Relaxed surfaces of ZnGeRh2 (Fm-3m)

Miller indices refer to the conventional cell with roughly a = 6.0 Å. A slab's termination, or an adsorbate's site, needn't be the most stable one. Unless it was free, the lattice is the bulk crystal's, which may come from another functional.

A (110) slab (7 Ge, 14 Rh and 7 Zn atoms), relaxed in r2SCAN:
28
Lattice="4.2388 0 0 0 5.9945 0 0 0 27.0564" pbc="T T F"
Zn 0 0 6.881
Ge 0 2.997 7.116
Rh 2.119 1.532 7.305
Rh 2.119 4.463 7.305
Ge 2.119 0 9.229
Zn 2.119 2.997 9.327
Rh 0 1.492 9.365
Rh 0 4.503 9.365
Zn 0 0 11.421
Rh 2.119 1.492 11.447
Ge 0 2.997 11.387
Rh 2.119 4.503 11.447
Ge 2.119 0 13.528
Rh 0 1.505 13.528
Zn 2.119 2.997 13.528
Rh 0 4.49 13.528
Zn 0 0 15.635
Rh 2.119 1.492 15.609
Rh 2.119 4.503 15.609
Ge 0 2.997 15.67
Rh 0 1.492 17.691
Zn 2.119 2.997 17.729
Rh 0 4.503 17.691
Ge 2.119 0 17.828
Rh 2.119 1.532 19.751
Rh 2.119 4.463 19.751
Ge 0 2.997 19.94
Zn 0 0 20.176

A (331) slab (16 Ge, 32 Rh and 16 Zn atoms), relaxed in r2SCAN:
64
Lattice="8.4776 0 0 2.1194 9.2382 0 0 0 25.3419" pbc="T T F"
Zn 2.118 9.179 7.264
Ge 2.122 6.215 7.849
Rh 4.139 7.678 7.76
Rh 8.577 7.673 7.756
Ge 6.354 6.331 7.892
Zn 2.107 3.313 8.242
Zn 6.369 3.304 8.247
Rh 8.457 4.83 8.35
Rh 4.257 4.84 8.354
Rh 8.484 1.869 8.945
Rh 4.231 1.952 9.016
Ge 2.169 0.505 9.116
Ge 6.306 0.507 9.105
Rh 6.362 8.294 9.592
Rh 2.116 8.257 9.717
Zn 4.243 6.783 10.014
Zn 8.472 6.779 10.008
Rh 2.121 5.329 10.307
Rh 6.356 5.352 10.331
Ge 4.235 3.866 10.584
Ge 8.483 3.86 10.57
Rh 2.099 2.423 10.985
Rh 6.378 2.435 10.956
Zn 4.239 0.971 11.312
Zn 8.477 0.976 11.305
Rh 4.248 8.759 11.652
Rh 8.468 8.763 11.659
Ge 2.119 7.274 12.015
Ge 6.359 7.306 11.964
Rh 4.231 5.816 12.375
Rh 8.485 5.816 12.357
Zn 2.118 4.374 12.669
Zn 6.359 4.378 12.673
Rh 4.246 2.936 12.967
Rh 8.47 2.936 12.985
Ge 6.359 1.478 13.327
Ge 2.119 1.446 13.378
Rh 2.129 9.227 13.683
Rh 6.349 9.231 13.69
Zn 4.239 7.781 14.03
Zn 8.478 7.776 14.037
Rh 2.099 6.317 14.386
Rh 6.378 6.329 14.357
Ge 4.243 4.886 14.758
Ge 8.472 4.892 14.772
Rh 2.122 3.4 15.01
Rh 6.357 3.423 15.035
Zn 4.234 1.969 15.328
Zn 8.483 1.973 15.334
Rh 6.362 0.495 15.625
Rh 2.116 0.458 15.75
Ge 2.172 8.245 16.237
Ge 6.308 8.247 16.226
Rh 4.246 6.8 16.326
Rh 8.471 6.883 16.397
Rh 4.22 3.912 16.988
Rh 8.498 3.922 16.992
Zn 2.108 5.448 17.095
Zn 6.37 5.439 17.1
Ge 2.124 2.421 17.45
Ge 6.356 2.537 17.493
Rh 4.338 1.074 17.582
Rh 8.378 1.079 17.586
Zn 8.479 8.812 18.078

A (210) slab (16 Ge, 32 Rh and 16 Zn atoms), relaxed in r2SCAN:
64
Lattice="5.9945 0 0 0 13.4042 0 0 0 25.0634" pbc="T T F"
Zn 2.997 10.572 7.263
Ge 2.997 3.766 7.412
Rh 1.502 1.964 8.07
Rh 4.492 1.964 8.07
Zn 2.997 6.636 8.138
Rh 1.524 8.653 8.072
Rh 4.47 8.653 8.072
Zn 0 13.271 8.146
Ge 2.997 0.05 8.493
Ge 0 6.757 8.498
Rh 1.488 4.796 9.151
Rh 4.507 4.796 9.151
Rh 1.537 11.529 9.193
Rh 4.457 11.529 9.193
Ge 0 2.763 9.816
Zn 0 9.538 9.795
Zn 2.997 2.734 9.939
Ge 2.997 9.408 9.867
Rh 1.493 0.691 10.601
Rh 4.502 0.691 10.601
Rh 1.487 7.368 10.589
Rh 4.508 7.368 10.589
Ge 2.997 5.383 11.112
Ge 0 12.088 11.137
Zn 0 5.373 11.197
Zn 2.997 12.081 11.195
Rh 1.479 3.379 11.865
Rh 4.516 3.379 11.865
Rh 1.502 10.068 11.857
Rh 4.493 10.068 11.857
Zn 0 1.346 12.54
Ge 2.997 1.333 12.543
Zn 2.997 8.037 12.524
Ge 0 8.05 12.52
Rh 1.519 6.004 13.199
Rh 4.476 6.004 13.199
Rh 1.496 12.719 13.206
Rh 4.499 12.719 13.206
Zn 2.997 4.01 13.866
Zn 0 10.706 13.868
Ge 2.997 10.699 13.927
Ge 0 4 13.951
Rh 1.511 2.015 14.474
Rh 4.484 2.015 14.474
Rh 1.505 8.692 14.463
Rh 4.49 8.692 14.463
Zn 0 6.648 15.125
Ge 2.997 6.62 15.248
Ge 0 13.379 15.196
Zn 2.997 13.249 15.269
Rh 1.51 4.587 15.913
Rh 4.485 4.587 15.913
Rh 1.46 11.258 15.87
Rh 4.534 11.258 15.87
Ge 2.997 2.626 16.565
Ge 0 9.333 16.57
Zn 0 2.747 16.925
Zn 2.997 9.516 16.918
Rh 1.473 0.73 16.991
Rh 4.522 0.73 16.991
Rh 1.495 7.419 16.993
Rh 4.5 7.419 16.993
Ge 0 5.617 17.652
Zn 0 12.215 17.8

A (211) slab (9 Ge, 18 Rh and 9 Zn atoms), relaxed in r2SCAN:
36
Lattice="4.2388 0 0 0 10.3829 0 0 0 24.1291" pbc="T T F"
Zn 2.119 10.372 7.108
Ge 2.119 5.195 7.311
Rh 2.119 2.664 7.42
Rh 2.119 7.794 7.377
Ge 0 1.78 8.25
Zn 0 6.972 8.226
Rh 0 4.411 8.433
Rh 0 9.643 8.41
Ge 2.119 8.693 9.596
Rh 2.119 0.894 9.67
Zn 2.119 3.492 9.704
Rh 2.119 6.065 9.687
Zn 0 0.018 10.814
Ge 0 5.207 10.835
Rh 0 7.791 10.842
Rh 0 2.616 10.866
Rh 2.119 9.507 12.024
Ge 2.119 1.73 12.065
Rh 2.119 4.337 12.105
Zn 2.119 6.922 12.065
Rh 0 0.845 13.263
Zn 0 3.443 13.315
Rh 0 6.053 13.287
Ge 0 8.637 13.294
Rh 2.119 7.779 14.442
Zn 2.119 10.352 14.425
Rh 2.119 2.567 14.459
Ge 2.119 5.151 14.534
Rh 0 4.2 15.719
Rh 0 9.433 15.696
Ge 0 1.681 15.879
Zn 0 6.872 15.903
Rh 2.119 0.797 16.709
Rh 2.119 6.05 16.752
Ge 2.119 8.648 16.818
Zn 2.119 3.472 17.022
